Relaxed structures: amorphous Ga22In5Te73

A learned potential made each cell by melting and quenching, and DFT then relaxed it at 0 K.

A cell of the glass, with its volume free (Ga21In5Te71), relaxed in r2SCAN+rVV10:
97
Lattice="14.9554 0 0 0 14.9554 0 0 0 14.9554" pbc="T T T"
Te 6.467 1.28 0.234
Te 11.913 4.67 0.287
Te 7.874 5.109 0.568
Te 14.387 1.362 0.684
Te 4.6 7.891 0.727
Te 3.436 3.663 1.143
Te 3.312 13.687 1.281
Te 1.112 5.265 1.711
In 2.01 1.251 1.758
Te 13.31 6.833 1.775
Ga 6.529 6.728 2.018
Te 8.874 12.612 2.033
Te 1.715 9.864 2.16
Te 12.132 10.417 2.278
Te 5.713 10.521 2.366
Ga 13.025 12.894 2.443
Ga 11.046 4.156 2.73
Te 10.906 14.436 2.671
Te 7.887 8.905 3.098
Ga 2.081 12.258 3.193
Te 8.944 2.691 3.362
Te 10.107 6.562 3.406
Te 14.4 9.197 3.534
Ga 4.198 3.59 3.697
Te 5.453 1.369 3.996
Te 6.574 12.678 3.951
Te 13.182 3.587 4.201
Te 5.562 5.799 4.316
Te 14.82 13.093 4.294
Te 1.271 1.15 4.603
In 8.248 5.082 5.027
Te 3.775 12.525 5.193
Te 2.149 3.753 5.26
Te 11.804 7.792 5.327
Ga 3.639 0.194 5.429
Te 12.344 1.017 5.596
Ga 9.864 1.95 5.748
Te 1.935 6.93 5.855
Te 7.463 8.308 5.936
Te 11.544 13.025 6.285
Te 7.908 0.23 6.408
In 12.311 5.194 6.353
Te 3.344 9.25 6.44
Te 9.683 9.545 6.943
Te 9.803 4.174 7.269
Te 13.58 9.378 7.529
Ga 9.491 13.583 7.812
Te 3.75 0.397 8.078
Te 6.133 4.286 8.069
In 1.256 10.244 8.223
Ga 12.902 11.805 8.224
Ga 1.42 6.139 8.327
Te 5.537 12.997 8.283
Te 0.386 12.989 8.381
Te 8.22 11.396 8.533
In 6.379 1.57 8.555
Te 13.714 5.746 8.723
Ga 4.255 8.882 8.967
Te 13.483 1.255 9.051
Te 2.328 3.843 9.242
Ga 14.748 3.453 9.639
Te 10.156 0.163 9.74
Te 6.543 8.016 9.738
Te 4.007 11.355 9.93
Te 1.965 8.103 10.059
Ga 6.698 5.454 10.335
Te 11.773 11.601 10.64
Te 10.939 8.873 10.768
Ga 0.332 13.259 11.022
Te 6.232 0.584 11.243
Ga 8.428 14.053 11.306
Te 9.107 6.014 11.406
Te 13.453 0.111 11.648
Te 7.814 11.505 11.727
Te 14.64 10.809 11.828
Te 14.086 4.02 12.2
Te 2.628 13.901 12.187
Te 12.829 7.575 12.291
Te 5.374 4.447 12.368
Te 1.709 5.155 12.367
Te 2.564 1.707 12.497
Te 9.655 2.999 12.493
Ga 7.09 2.491 12.948
Ga 0.053 1.735 13.13
Te 5.64 8.047 13.125
Te 2.208 10.454 13.241
Te 9.887 13.812 13.554
Ga 8.056 6.962 13.653
Te 6.096 12.062 13.863
Te 1.211 6.897 14.412
Te 13.224 10.499 14.426
Ga 1.679 12.731 14.41
Te 10.55 1.387 14.567
Ga 11.61 7.324 14.62
Te 9.512 8.835 14.806
Te 13.985 13.213 14.854
Ga 7.629 13.899 14.935

A cell of the glass, with its volume free (Ga23In5Te75), relaxed in r2SCAN+rVV10:
103
Lattice="15.2759 0 0 0 15.2759 0 0 0 15.2759" pbc="T T T"
Te 11.346 3.916 0.033
Te 8.4 0.739 0.357
Ga 9.082 9.477 0.73
Ga 12.929 0.29 1.068
Te 13.686 2.927 1.188
Te 15.233 14.286 1.278
In 7.15 12.712 1.456
Ga 13.319 10.29 1.594
Ga 0.972 7.695 1.85
Te 12.059 8.002 2.087
Te 2.871 1.267 2.283
Te 5.236 2.91 2.252
Te 7.485 5.68 2.303
Te 0.579 10.288 2.33
Te 6.189 10.206 2.413
Te 3.606 7.364 2.455
Te 12.029 12.205 2.736
Te 11.139 0.354 2.961
Te 1.158 3.866 3.175
Ga 3.676 4.866 3.22
Te 9.668 9.021 3.194
Te 3.437 12.371 3.188
Te 7.072 14.773 3.3
Ga 12.321 2.56 3.488
Te 14.822 6.215 3.504
Te 8.429 3.683 3.939
Te 15.12 14.68 4.037
Ga 2.525 14.569 4.106
Te 10.969 4.662 4.367
Ga 5.345 13.381 4.631
Ga 13.694 12.363 4.692
Te 3.455 8.784 5.085
Te 14.995 10.135 5.128
Te 6.855 11.514 5.696
Te 9.757 13.012 5.655
Ga 1.707 4.171 5.835
Te 4.377 4.401 5.769
Te 13.323 2.97 5.871
Te 3.973 14.947 6.341
Te 8.516 0.2 6.481
Te 0.662 6.423 6.576
Te 0.548 1.946 6.72
Te 12.497 13.678 6.688
Ga 4.152 6.863 6.778
Te 11.592 8.112 6.915
Te 6.533 8.024 7.231
Te 9.904 10.699 7.346
Te 2.912 10.028 7.807
Te 12.717 5.689 7.921
Te 13.805 9.556 7.872
In 3.083 12.814 8.064
Te 10.425 1.139 8.269
Ga 12.164 11.603 8.304
Te 6.446 12.212 8.318
Te 0.356 13.494 8.424
Te 8.37 6.291 8.527
Te 6.522 2.133 8.693
Te 2.485 6.415 8.768
Ga 5.354 9.846 8.838
Ga 15.258 2.277 9.302
Te 10.845 4.379 9.439
Te 6.456 4.669 9.76
Te 13.25 0.854 9.952
Te 2.511 1.661 9.994
Ga 8.549 1.155 10.143
Te 15.108 4.678 10.498
Ga 14.966 12.338 10.662
Te 12.333 12.256 10.827
Te 4.082 13.116 10.809
Te 12.784 7.826 10.858
Te 0.813 9.919 11.063
Te 5.216 9.309 11.421
Te 9.105 9.953 11.435
Te 8.413 14.163 11.421
Ga 2.014 3.687 11.661
Ga 2.442 14.917 11.688
Te 11.262 5.786 11.932
Te 3.706 5.607 11.977
Ga 3.151 10.859 12.002
Te 8.862 2.978 12.122
In 14.173 1.034 12.567
Te 8.477 7.491 12.623
In 11.753 9.755 12.655
Te 5.758 2.015 12.761
Te 13.473 4.1 12.846
Te 0.384 13.809 12.803
In 7.158 11.028 13.334
Ga 7.236 15.084 13.537
Ga 0.475 9.642 13.767
Te 1.196 2.544 13.948
Te 11.964 15.142 13.915
Te 3.381 0.712 13.951
Ga 10.187 1.809 14.133
Te 13.547 11.132 14.36
Te 5.511 13.204 14.36
Te 2.643 10.863 14.548
Te 3.683 5.324 14.706
Te 0.126 7.23 14.692
Te 10.617 7.75 14.726
Ga 5.66 3.668 14.895
Te 8.001 4.852 14.952
Te 9.422 11.958 15.178
Te 6.613 8.843 15.264

A cell of the glass, with its volume free (Ga21In5Te71), relaxed in r2SCAN+rVV10:
97
Lattice="15.0021 0 0 0 15.0021 0 0 0 15.0021" pbc="T T T"
Te 12.515 11.895 0.365
Te 8.449 11.903 0.518
Ga 4.948 9.709 0.565
Te 3.154 7.781 0.775
Te 9.425 2.489 0.991
Te 5.159 3.382 1.205
Te 13.679 0.956 1.263
Ga 11.588 14.249 1.322
Te 10.493 8.201 1.446
Ga 4.231 0.895 1.691
Te 6.531 14.46 1.683
Te 3.912 11.78 1.767
Te 2.628 4.071 2.004
Te 14.288 6.578 2.345
Te 6.95 9.216 2.294
Te 12.113 2.996 2.517
Te 6.667 6.432 2.494
Ga 8.501 0.827 2.851
Te 11.592 9.95 3.43
In 2.824 8.332 3.481
Te 10.387 14.252 3.609
Te 3.051 0.035 3.806
Te 10.088 5.201 3.834
Te 14.303 4.161 4.09
Te 14.562 13.563 4.114
Ga 13.712 8.365 4.184
Te 6.989 2.497 4.315
Te 6.092 13.321 4.312
Te 2.657 5.629 4.466
Te 5.102 9.507 4.668
Te 0.82 9.907 4.732
Ga 6.407 7.163 4.963
Te 8.041 11.522 5.155
Ga 12.193 4.984 5.444
Te 13.658 0.741 5.523
In 4.744 1.118 5.774
In 10.485 8.953 5.928
Te 12.859 11.89 5.86
Te 8.663 4.084 5.952
Te 4.968 5.312 6.226
Te 12.799 7.328 6.475
Te 2.479 2.67 6.604
Te 8.09 7.915 6.75
Ga 12.067 14.134 7.011
Te 1.239 6.442 7.206
Te 11.484 3.334 7.345
Ga 1.421 9.059 7.287
Te 1.903 13.196 7.254
Ga 8.938 12.37 7.466
Te 9.625 14.853 7.495
Te 3.961 9.648 7.752
Te 5.878 14.635 7.82
In 0.46 0.778 7.893
Te 10.975 10.765 8.044
Te 14.161 3.563 8.319
In 4.668 7.02 8.577
Te 14.547 9.837 8.876
Ga 3.402 3.171 8.994
Ga 3.623 14.246 8.979
Te 5.997 3.399 9.114
Ga 0.196 12.329 9.077
Te 7.228 11.393 9.348
Te 9.053 5.779 9.401
Te 13.302 14.152 9.378
Te 2.387 5.607 9.757
Te 2.325 1.129 10.327
Te 6.906 7.221 10.477
Ga 13.321 3.946 10.755
Te 4.112 12.283 10.781
Te 11.103 2.562 11.04
Te 13.004 6.603 11.094
Ga 5.963 4.834 11.32
Te 8.932 11.994 11.434
Te 1.256 12.152 11.562
Ga 9.685 4.687 11.701
Te 1.913 8.441 12.101
Te 10.093 9.391 12.274
Te 0.161 3.038 12.436
Te 3.685 4.83 12.589
Te 6.469 1.211 12.734
Te 12.622 12.598 12.651
Te 14.734 14.342 12.753
Ga 14.935 7.067 13.014
Te 11.157 6.411 13.139
Te 5.663 9.543 13.1
Te 5.168 13.605 13.08
Te 7.629 4.105 13.195
Ga 7.073 11.688 13.331
Te 12.625 1.733 13.578
Ga 4.327 2.501 13.655
Te 10.119 0.349 14.346
Te 14.941 4.891 14.431
Ga 1.518 9.439 14.503
Te 2.59 0.862 14.643
Ga 10.271 10.215 14.781
Te 14.044 8.659 14.952
Te 1.832 11.982 14.994

A cell of the glass, with its volume free (Ga23In5Te75), relaxed in r2SCAN+rVV10:
103
Lattice="15.2039 0 0 0 15.2039 0 0 0 15.2039" pbc="T T T"
Te 14.772 2.09 0.179
Te 11.336 11.931 0.228
Te 6.206 7.479 0.322
Te 1.895 9.607 0.266
Ga 8.756 6.913 0.632
Te 7.695 11.571 0.646
Te 14.064 11.46 0.676
Te 9.061 4.15 0.759
Te 7.018 0.169 1.203
Te 0.23 13.832 1.223
Te 13.868 4.374 1.37
Te 2.194 7.195 1.621
Te 4.36 4.054 1.984
Te 13.59 8.027 2.125
Ga 9.812 11.083 2.126
Te 11.679 0.224 2.335
Te 9.137 8.506 2.771
Te 4.707 14.929 2.807
Te 4.838 10.132 2.881
Te 0.838 4.763 3.055
Te 6.784 4.349 3.227
Ga 13.734 14.09 3.23
Te 1.501 1.698 3.441
In 11.473 7.3 3.738
Ga 3.162 8.385 3.811
Te 13.522 11.666 4.219
Te 10.391 4.747 4.262
Te 8.31 1.335 4.389
Ga 10.216 14.787 4.35
Te 9.422 12.201 4.5
Te 12.749 2.817 4.617
Te 6.605 6.847 4.559
Te 1.968 13.16 4.618
Ga 4.216 11.805 4.707
Te 6.112 13.647 4.869
Te 14.751 0.613 5.138
Te 3.803 1.942 5.101
Te 4.059 6.594 5.501
Te 1.32 9.661 5.482
Te 14.348 4.792 5.708
Ga 11.713 12.264 5.921
Te 11.854 7.967 6.486
Te 7.407 9.604 6.452
Te 11.823 14.884 6.551
Ga 10.745 5.55 6.824
Te 8.799 2.329 6.925
Te 3.648 10.438 6.97
Ga 2.17 12.685 7.149
Te 2.724 3.353 7.238
In 5.819 15.137 7.355
Te 6.049 2.725 7.499
Te 0.988 7.602 7.47
Ga 9.793 9.327 7.508
Te 12.517 3.934 7.985
Te 8.543 5.646 8.192
Te 11.269 11.332 8.268
Te 15.149 11.924 8.344
Te 7.981 13.448 8.319
Ga 6.756 8.733 8.829
Te 3.494 14.273 8.768
Ga 2.206 1.398 8.869
Te 4.962 6.878 9.144
In 10.421 14.823 9.077
Te 14.88 1.11 9.216
Ga 0.439 9.388 9.4
Te 0.841 5.274 9.71
Te 9.167 7.954 9.735
Ga 14.793 13.906 10.104
Te 9.735 1.976 10.34
Te 13.258 8.797 10.407
Te 5.611 10.661 10.351
Te 11.902 4.905 10.609
Ga 7.465 12.495 10.756
Te 3.67 2.103 10.999
Te 12.297 13.522 11.022
Ga 14.03 6.312 11.062
Te 2.229 9.114 11.221
Te 9.579 11.166 11.419
Te 7.462 4.762 11.648
Ga 5.6 6.65 11.616
Ga 2.182 4.203 11.702
Te 3.491 12.774 12.065
Te 6.85 14.771 12.244
Te 0.885 13.78 12.488
Ga 10.607 1.534 12.744
Te 0.071 2.817 12.651
Ga 2.014 0.967 12.752
Te 5.919 9.013 12.884
Te 13.669 10.315 12.943
Te 12.835 0.106 13.106
Te 3.485 5.979 13.149
Ga 0.716 8.824 13.261
Te 14.701 6.447 13.616
Te 10.085 7.606 13.671
In 8.568 10.066 13.72
Te 11.083 3.906 13.936
Te 9.112 14.841 13.867
Te 6.985 3.423 13.985
Ga 5.326 14.569 14.518
Te 4.215 12.188 14.622
In 12.652 8.211 14.697
Te 3.451 1.173 14.889
Ga 5.156 5.116 14.99

A cell of the glass, with its volume free (Ga21In5Te71), relaxed in r2SCAN+rVV10:
97
Lattice="14.9204 0 0 0 14.9204 0 0 0 14.9204" pbc="T T T"
Te 8.902 13.101 0.271
Te 3.003 11.88 0.396
Ga 7.19 0.11 0.489
Te 13.466 3.503 0.652
Te 4.912 3.456 1.019
Te 9.774 9.23 1.476
Ga 3.429 1.233 1.553
Te 11.08 1.464 1.568
Te 8.403 2.35 1.598
Te 6.942 9.466 1.65
Te 13.403 8.377 1.698
Te 5.096 14.142 1.799
Te 3.095 5.426 1.984
Te 1.191 12.823 2.302
Te 9.476 6.365 2.958
Te 12.215 12.626 3.248
Te 3.718 9.845 3.334
Te 13.181 4.063 3.373
Ga 7.184 7.508 3.397
Te 1.817 2.084 3.505
Te 7.827 13.084 3.594
Ga 13.301 6.66 3.699
Te 14.524 0.189 3.829
In 13.343 10.102 3.893
Te 5.125 5.974 4.108
Ga 2.183 11.64 4.417
Te 0.939 6.679 4.637
Te 6.025 2.066 4.726
Te 10.029 11.786 4.729
Te 8.595 4.601 5.093
Ga 4.634 8.352 5.231
Te 11.676 8.12 5.279
In 3.635 0.992 5.47
Te 9.985 1.039 5.677
Te 7.294 8.699 5.813
Te 0.157 10.848 5.987
Te 6.805 12.965 6.19
Ga 7.429 0.599 6.286
Te 3.121 13.251 6.329
Te 13.814 0.886 6.351
Te 1.779 4.414 6.571
Te 12.797 4.411 6.64
Ga 0.882 8.376 6.58
Ga 10.372 3.447 6.713
Ga 7.779 6.344 6.945
Te 10.738 13.364 7.232
Ga 12.176 6.79 7.47
Te 3.352 8.792 7.468
In 1.071 14.723 7.693
Te 5.884 4.858 7.912
Te 2.881 2.058 7.999
Te 10.809 10.714 8.469
Te 14.41 7.613 8.698
Te 9.759 6.62 8.841
Ga 0.753 5.201 8.88
Te 7.239 1.146 8.981
Te 6.689 10.407 9.018
Te 9.656 3.891 9.213
In 4.379 6.747 9.168
Ga 9.31 14.419 9.348
Te 11.752 0.54 9.388
Te 13.748 3.53 9.554
Te 5.297 14.107 9.602
Te 13.094 11.087 10.089
Te 2.648 10.466 10.354
Te 0.714 14.137 10.426
Te 6.215 8.303 10.751
Ga 13.054 13.652 10.759
Te 2.351 5.852 10.921
Ga 6.752 12.223 10.907
Te 9.174 12.984 11.395
Te 3.363 3.005 11.553
Te 9.62 9.267 11.936
Te 14.093 2.236 12.094
Te 12.207 5.738 12.103
Te 0.882 11.591 12.137
Ga 4.408 9.707 12.157
Ga 12.094 9.869 12.319
Te 3.788 0.028 12.365
Te 7.098 5.081 12.441
Te 9.638 1.644 12.468
Te 13.796 7.884 12.654
Te 6.61 0.927 12.893
Te 5.801 11.604 13.215
Ga 1.336 2.911 13.323
Ga 5.384 3.319 13.283
Te 12.917 13.972 13.471
In 9.044 3.824 14.108
Ga 9.269 7.942 14.097
Te 3.609 8.122 14.074
Ga 10.555 0.017 14.341
Te 12.721 11.364 14.432
Te 1.832 0.579 14.487
Te 1.341 9.731 14.47
Te 10.898 5.883 14.611
Te 6.746 7.202 14.577
Te 0.869 5.032 14.809

A cell of the glass, with its volume free (Ga23In5Te75), relaxed in r2SCAN+rVV10:
103
Lattice="15.2037 0 0 0 15.2037 0 0 0 15.2037" pbc="T T T"
Te 6.745 11.662 0.125
Ga 6.27 1.14 0.345
Te 1.928 2.745 0.455
Te 14.294 14.581 0.576
Te 15.023 11.844 0.755
Te 8.522 15.132 1.222
Ga 13.36 7.865 1.268
Te 7.872 9.413 1.302
Te 5.033 3.011 1.636
Te 3.785 10.264 1.676
Te 14.055 5.314 1.771
Te 3.197 6.21 1.84
Ga 1.86 8.46 1.898
Te 10.001 6.422 2.111
Te 7.648 3.712 2.372
Te 1.755 0.041 2.691
Ga 13.604 11.479 2.987
Te 11.683 13.495 3.173
Ga 11.921 4.948 3.317
Te 12.427 9.165 3.342
Te 11.107 2.446 3.444
Te 14.418 1.005 3.63
Te 4.991 7.614 3.582
Te 9.944 11.392 3.911
In 0.301 5.732 4.226
Te 3.579 11.433 4.239
Te 0.751 8.537 4.339
Te 7.398 12.601 4.403
Te 2.045 3.627 4.652
Te 3.466 14.864 4.813
Te 7.048 1.974 4.918
Te 15.125 12.159 4.983
Ga 3.213 9.001 5.117
Ga 13.471 14.13 5.121
Te 8.815 8.186 5.204
Ga 9.532 2.381 5.539
Te 5.448 5.487 5.489
Te 12.996 5.69 5.725
Ga 0.191 2.263 5.838
In 7.394 14.705 6.3
Te 5.844 10.714 6.539
Ga 7.775 6.284 6.624
Te 3.986 1.633 6.831
Te 13.145 3.137 6.902
Te 11.196 11.496 6.865
Te 9.729 4.495 7.132
Te 0.952 0.237 7.406
Te 9.881 0.422 7.411
Ga 9.588 9.435 7.375
Te 13.384 14.989 7.623
Te 3.608 8.948 7.687
Te 1.029 5.556 7.767
Ga 4.655 6.529 7.863
Te 5.102 14.511 7.925
Te 14.001 8.906 8.208
Te 7.698 10.941 8.558
Te 0.464 11.126 8.635
Ga 9.028 2.531 8.84
Te 10.591 7.573 8.905
Te 3.3 4.632 8.995
Te 6.941 7.076 9.031
Te 6.558 2.696 9.45
Ga 0.11 7.036 9.67
Te 11.284 11.742 9.738
Ga 12.064 9.296 10.042
In 13.928 13.011 10.2
Te 1.625 14.031 10.335
Ga 7.036 4.952 10.649
Te 0.367 2.777 10.761
Te 10.603 2.755 11.046
Te 5.154 11.873 11.033
Te 13.372 5.819 11.113
Ga 0.958 10.232 11.134
Te 1.935 7.885 11.277
Te 12.251 15.027 11.343
Te 3.953 1.515 11.633
Te 9.408 5.245 11.739
Te 8.427 9.344 12
Te 8.418 14.1 12.112
Te 2.604 12.049 12.236
Ga 14.109 1.301 12.315
Te 5.007 5.495 12.257
Te 13.027 8.389 12.31
In 5.587 14.513 12.254
Te 14.227 11.343 12.592
Ga 14.919 4.359 12.743
Ga 9.263 1.303 12.883
Ga 6.253 10.31 13.015
Te 7.022 2.593 13.435
Te 0.561 14.641 13.383
Ga 2.739 0.982 13.883
Te 4.302 8.853 13.968
Te 13.288 2.866 14.218
Te 1.812 5.138 14.17
Te 6.24 6.712 14.409
In 9.795 9.595 14.438
Ga 8.831 13.171 14.623
Te 11.121 12.036 14.734
Te 8.554 4.507 14.942
Te 11.342 7.177 14.855
Te 4.516 14.424 14.973
Te 10.646 1.277 15.093
Te 0.202 8.756 15.131
